Relaxed structures from a DFT study of atomic N adsorbed on α-quartz SiO2(0001) with 9.7 geminal silanols per nm²

They can include metastable forms and reference structures, such as a clean host or a free molecule. Learned potentials proposed many of the starting structures, and made any amorphous part.

A slab (H28NO84Si35, net moment 1 μB), relaxed in r2SCAN+rVV10 with the first 56 atoms held:
148
Lattice="12.8783 0 0 -6.4392 11.153 0 0 0 26" pbc="T T F"
O 4.898 0.035 5
H 0.004 0.703 5.009
O 0.299 1.628 5
H 8.283 2.296 5.009
O 8.578 3.221 5
H 3.683 3.89 5.009
O 3.978 4.815 5
H -0.916 5.483 5.009
O -0.621 6.408 5
H 7.363 7.076 5.009
O 7.658 8.001 5
H 2.764 8.669 5.009
O 3.058 9.595 5
H -1.836 10.263 5.009
H 6.634 0.006 5.192
H 2.035 1.599 5.192
H 10.314 3.192 5.192
H 5.714 4.786 5.192
H 1.115 6.379 5.192
H -3.485 7.972 5.192
H 4.794 9.565 5.192
O 7.541 0.274 5.441
O 2.942 1.867 5.441
O -1.658 3.46 5.441
O 6.621 5.053 5.441
O 2.022 6.647 5.441
O -2.578 8.24 5.441
O 5.701 9.833 5.441
Si 4.106 0.968 6.098
Si -0.493 2.562 6.098
Si 7.786 4.155 6.098
Si 3.187 5.748 6.098
Si -1.413 7.341 6.098
Si 6.866 8.935 6.098
Si 2.267 10.528 6.098
O 9.677 0.513 6.697
O 5.077 2.107 6.697
O 0.478 3.7 6.697
O 8.757 5.293 6.697
O 4.157 6.887 6.697
O -0.442 8.48 6.697
O -5.042 10.073 6.697
O -0.869 1.538 7.291
O 7.41 3.131 7.291
O 2.81 4.724 7.291
O -1.789 6.317 7.291
O 6.49 7.911 7.291
O 1.891 9.504 7.291
O -2.709 11.097 7.291
Si 10.744 0.739 7.89
Si 6.144 2.333 7.89
Si 1.545 3.926 7.89
Si -3.054 5.519 7.89
Si 5.224 7.113 7.89
Si 0.625 8.706 7.89
Si -3.974 10.299 7.89
O 6.636 0.915 8.476
O 2.022 2.508 8.487
O 10.306 4.116 8.537
O 5.691 5.692 8.485
O 1.084 7.276 8.459
O -3.524 8.88 8.501
O 4.802 10.476 8.467
O 10.072 1.571 9.102
O 5.456 3.162 9.09
O 0.856 4.761 9.084
O 9.115 6.36 9.079
O 4.556 7.962 9.094
O -0.033 9.542 9.104
O -4.663 11.133 9.09
Si 1.743 1.471 9.693
Si 10.018 3.057 9.728
Si 5.412 4.656 9.693
Si 0.817 6.256 9.682
Si -3.799 7.842 9.71
Si 4.533 9.46 9.693
Si -0.077 11.042 9.693
O 4.898 0.101 10.336
O 0.282 1.692 10.358
O 8.554 3.254 10.38
O 3.951 4.861 10.354
O -0.636 6.456 10.355
O 7.649 8.06 10.435
O 3.087 9.716 10.361
O 7.495 0.137 10.824
O 2.873 1.687 10.825
O 6.553 4.886 10.813
O 1.975 6.533 10.773
O -2.65 8.063 10.82
O 5.67 9.713 10.813
O -1.751 3.237 10.905
Si 3.268 5.846 11.441
Si 4.191 1.018 11.463
Si -0.353 2.677 11.474
Si 7.846 4.202 11.485
Si -1.354 7.376 11.476
Si 6.937 9.022 11.527
Si 2.336 10.579 11.498
O 0.716 3.848 11.833
O 4.376 6.926 11.9
O 5.242 2.132 11.958
O 8.922 5.293 11.979
O -0.315 8.483 11.991
O -4.886 10.118 12.065
O 9.809 0.488 12.166
O 1.865 9.657 12.728
O 3.796 0.15 12.765
O 7.389 3.38 12.799
O 2.81 5.081 12.786
O -1.783 6.525 12.779
O 6.42 8.245 12.851
N -0.267 1.973 13.082
Si 1.592 4.088 13.198
Si 6.118 2.495 13.27
Si -3.038 5.637 13.274
Si 5.224 7.229 13.252
Si 0.613 8.81 13.277
Si -3.89 10.431 13.31
Si 10.295 0.652 13.711
O 11.94 0.981 13.692
O 2.452 2.86 13.829
O 6.03 5.979 13.888
O 6.838 1.248 14.011
O -2.308 4.379 13.979
O 1.323 7.542 13.989
O -3.155 9.149 13.968
H 2.031 2.024 14.097
H 5.61 5.125 14.122
H 6.454 0.366 14.194
H 4.23 3.235 14.208
H 10.11 3.542 14.205
H 0.908 6.676 14.169
H 3.261 7.693 14.248
H -3.58 8.294 14.18
O 5.194 3.408 14.255
H -0.305 4.653 14.268
O 0.641 4.883 14.263
H 7.963 6.358 14.256
O 8.92 6.543 14.279
O 4.202 7.949 14.302
H -1.223 9.543 14.303
O -0.27 9.743 14.289
H 0.787 0.18 14.395
O 1.754 0.194 14.401
H 8.597 1.831 14.414
O 9.567 1.94 14.382
H 3.967 9.634 14.491
O 3.742 10.565 14.695

A slab (H28NO84Si35, net moment 3 μB), relaxed in r2SCAN+rVV10 with the first 56 atoms held:
148
Lattice="12.8783 0 0 -6.4392 11.153 0 0 0 26" pbc="T T F"
O 4.898 0.035 5
H 0.004 0.703 5.009
O 0.299 1.628 5
H 8.283 2.296 5.009
O 8.578 3.221 5
H 3.683 3.89 5.009
O 3.978 4.815 5
H -0.916 5.483 5.009
O -0.621 6.408 5
H 7.363 7.076 5.009
O 7.658 8.001 5
H 2.764 8.669 5.009
O 3.058 9.595 5
H -1.836 10.263 5.009
H 6.634 0.006 5.192
H 2.035 1.599 5.192
H 10.314 3.192 5.192
H 5.714 4.786 5.192
H 1.115 6.379 5.192
H -3.485 7.972 5.192
H 4.794 9.565 5.192
O 7.541 0.274 5.441
O 2.942 1.867 5.441
O -1.658 3.46 5.441
O 6.621 5.053 5.441
O 2.022 6.647 5.441
O -2.578 8.24 5.441
O 5.701 9.833 5.441
Si 4.106 0.968 6.098
Si -0.493 2.562 6.098
Si 7.786 4.155 6.098
Si 3.187 5.748 6.098
Si -1.413 7.341 6.098
Si 6.866 8.935 6.098
Si 2.267 10.528 6.098
O 9.677 0.513 6.697
O 5.077 2.107 6.697
O 0.478 3.7 6.697
O 8.757 5.293 6.697
O 4.157 6.887 6.697
O -0.442 8.48 6.697
O -5.042 10.073 6.697
O -0.869 1.538 7.291
O 7.41 3.131 7.291
O 2.81 4.724 7.291
O -1.789 6.317 7.291
O 6.49 7.911 7.291
O 1.891 9.504 7.291
O -2.709 11.097 7.291
Si 10.744 0.739 7.89
Si 6.144 2.333 7.89
Si 1.545 3.926 7.89
Si -3.054 5.519 7.89
Si 5.224 7.113 7.89
Si 0.625 8.706 7.89
Si -3.974 10.299 7.89
O 6.617 0.913 8.484
O 2.017 2.506 8.484
O 10.297 4.099 8.485
O 5.696 5.693 8.484
O 1.097 7.286 8.484
O -3.501 8.879 8.483
O 4.777 10.472 8.484
O 10.066 1.574 9.095
O 5.466 3.168 9.095
O 0.866 4.761 9.095
O 9.146 6.354 9.095
O 4.547 7.948 9.096
O -0.053 9.541 9.096
O -4.652 11.133 9.096
Si 1.748 1.475 9.699
Si 10.027 3.068 9.7
Si 5.427 4.662 9.699
Si 0.828 6.255 9.698
Si -3.771 7.849 9.698
Si 4.508 9.442 9.699
Si -0.091 11.035 9.699
O 4.897 0.09 10.376
O 0.297 1.682 10.376
O 8.576 3.277 10.378
O 3.975 4.869 10.375
O -0.624 6.463 10.375
O 7.656 8.059 10.373
O 3.057 9.65 10.376
O 7.492 0.121 10.816
O 2.892 1.713 10.816
O -1.707 3.305 10.817
O 6.571 4.9 10.816
O 1.971 6.492 10.816
O -2.628 8.087 10.816
O 5.652 9.681 10.816
Si 4.19 1.034 11.484
Si -0.409 2.625 11.484
Si 7.869 4.221 11.485
Si 3.269 5.812 11.483
Si -1.33 7.407 11.483
Si 6.949 8.999 11.484
Si 2.35 10.593 11.484
O 9.86 0.534 11.988
O 5.26 2.129 11.987
O 0.661 3.72 11.987
O 8.937 5.317 11.989
O 4.339 6.906 11.986
O -0.26 8.502 11.986
O -4.86 10.093 11.991
O 3.74 0.207 12.798
O -0.859 1.799 12.799
O 7.418 3.395 12.799
O 2.819 4.986 12.798
O -1.78 6.58 12.798
O 6.497 8.168 12.793
O 1.899 9.766 12.798
Si 10.77 0.893 13.283
Si 6.169 2.487 13.282
Si 1.569 4.079 13.282
Si -3.029 5.673 13.282
Si 5.246 7.265 13.282
Si 0.649 8.86 13.281
Si -3.948 10.453 13.284
O 6.91 1.237 13.993
O 2.31 2.831 13.995
O -2.288 4.422 13.991
O 5.984 6.017 13.998
O 1.389 7.609 13.992
O -3.205 9.205 13.996
O 5.07 10.796 13.997
H 6.501 0.369 14.182
H 1.902 1.962 14.183
H 10.18 3.554 14.18
H 5.575 5.148 14.186
H 0.98 6.741 14.181
H -3.615 8.339 14.19
H 4.66 9.928 14.185
H 0.615 0.001 14.291
O 1.568 0.203 14.29
H 8.89 1.595 14.282
O 9.844 1.792 14.289
H 4.289 3.186 14.283
O 5.243 3.383 14.29
H -0.31 4.781 14.281
O 0.643 4.978 14.288
H 7.974 6.378 14.292
O 8.928 6.571 14.293
H 3.363 7.969 14.273
O 4.317 8.165 14.284
H -1.23 9.562 14.282
O -0.276 9.758 14.288
N 7.024 8.716 15.864

A slab (H28NO84Si35, net moment 1 μB), relaxed in r2SCAN+rVV10 with the first 56 atoms held:
148
Lattice="12.8783 0 0 -6.4392 11.153 0 0 0 26" pbc="T T F"
O 4.898 0.035 5
H 0.004 0.703 5.009
O 0.299 1.628 5
H 8.283 2.296 5.009
O 8.578 3.221 5
H 3.683 3.89 5.009
O 3.978 4.815 5
H -0.916 5.483 5.009
O -0.621 6.408 5
H 7.363 7.076 5.009
O 7.658 8.001 5
H 2.764 8.669 5.009
O 3.058 9.595 5
H -1.836 10.263 5.009
H 6.634 0.006 5.192
H 2.035 1.599 5.192
H 10.314 3.192 5.192
H 5.714 4.786 5.192
H 1.115 6.379 5.192
H -3.485 7.972 5.192
H 4.794 9.565 5.192
O 7.541 0.274 5.441
O 2.942 1.867 5.441
O -1.658 3.46 5.441
O 6.621 5.053 5.441
O 2.022 6.647 5.441
O -2.578 8.24 5.441
O 5.701 9.833 5.441
Si 4.106 0.968 6.098
Si -0.493 2.562 6.098
Si 7.786 4.155 6.098
Si 3.187 5.748 6.098
Si -1.413 7.341 6.098
Si 6.866 8.935 6.098
Si 2.267 10.528 6.098
O 9.677 0.513 6.697
O 5.077 2.107 6.697
O 0.478 3.7 6.697
O 8.757 5.293 6.697
O 4.157 6.887 6.697
O -0.442 8.48 6.697
O -5.042 10.073 6.697
O -0.869 1.538 7.291
O 7.41 3.131 7.291
O 2.81 4.724 7.291
O -1.789 6.317 7.291
O 6.49 7.911 7.291
O 1.891 9.504 7.291
O -2.709 11.097 7.291
Si 10.744 0.739 7.89
Si 6.144 2.333 7.89
Si 1.545 3.926 7.89
Si -3.054 5.519 7.89
Si 5.224 7.113 7.89
Si 0.625 8.706 7.89
Si -3.974 10.299 7.89
O 6.598 0.909 8.491
O 2.031 2.51 8.484
O 10.293 4.097 8.485
O 5.698 5.694 8.486
O 1.1 7.282 8.47
O -3.501 8.88 8.487
O 4.784 10.473 8.482
O 10.066 1.572 9.096
O 5.465 3.169 9.094
O 0.868 4.76 9.097
O 9.149 6.353 9.096
O 4.546 7.948 9.095
O -0.049 9.537 9.101
O -4.653 11.139 9.093
Si 1.759 1.481 9.7
Si 10.023 3.067 9.7
Si 5.427 4.662 9.698
Si 0.828 6.259 9.688
Si -3.767 7.846 9.699
Si 4.512 9.443 9.697
Si -0.099 11.03 9.708
O 4.894 0.062 10.406
O 0.312 1.716 10.375
O 8.568 3.268 10.373
O 3.973 4.872 10.372
O -0.622 6.47 10.363
O 7.656 8.045 10.371
O 3.061 9.657 10.37
O 7.496 0.128 10.811
O 2.901 1.704 10.822
O -1.715 3.308 10.82
O 6.566 4.894 10.821
O 1.974 6.51 10.801
O -2.623 8.083 10.817
O 5.657 9.676 10.815
Si 4.179 1.008 11.511
Si -0.409 2.641 11.487
Si 7.861 4.205 11.486
Si 3.272 5.832 11.466
Si -1.325 7.401 11.484
Si 6.952 8.988 11.479
Si 2.357 10.605 11.475
O 9.869 0.543 11.98
O 5.257 2.095 12.013
O 0.631 3.764 12.002
O 8.934 5.297 11.99
O 4.347 6.919 11.971
O -0.248 8.484 11.997
O -4.845 10.075 11.981
O 3.704 0.193 12.827
O -0.844 1.786 12.782
O 7.411 3.378 12.799
O 2.806 5.017 12.786
O -1.77 6.542 12.778
O 6.507 8.161 12.796
O 1.909 9.78 12.789
Si 10.793 0.879 13.273
Si 6.171 2.468 13.3
Si 1.51 4.2 13.292
Si -3.014 5.635 13.272
Si 5.253 7.257 13.276
Si 0.664 8.875 13.281
Si -3.9 10.32 13.278
O -3.035 9.062 13.823
O 6.924 1.228 14.015
O -2.258 4.388 13.972
O 5.984 5.997 13.977
O 1.418 7.646 14.014
O 5.094 10.766 13.96
N 2.255 2.846 14.115
H -3.458 8.236 14.136
H 6.517 0.356 14.197
H 10.221 3.521 14.185
H 5.567 5.135 14.176
H 0.982 6.793 14.221
H -1.225 9.554 14.238
H 4.668 9.908 14.161
H 8.921 1.573 14.293
O 9.875 1.764 14.299
H 4.287 3.126 14.307
O 5.238 3.362 14.303
H -0.369 4.875 14.292
O 0.578 5.113 14.271
H 8.003 6.357 14.294
O 8.961 6.522 14.309
H 3.372 7.963 14.278
O 4.329 8.15 14.287
O -0.274 9.769 14.278
H -5.816 10.864 14.3
O -4.855 10.9 14.469
O 1.363 2.318 14.988
H 1.667 1.393 15.133
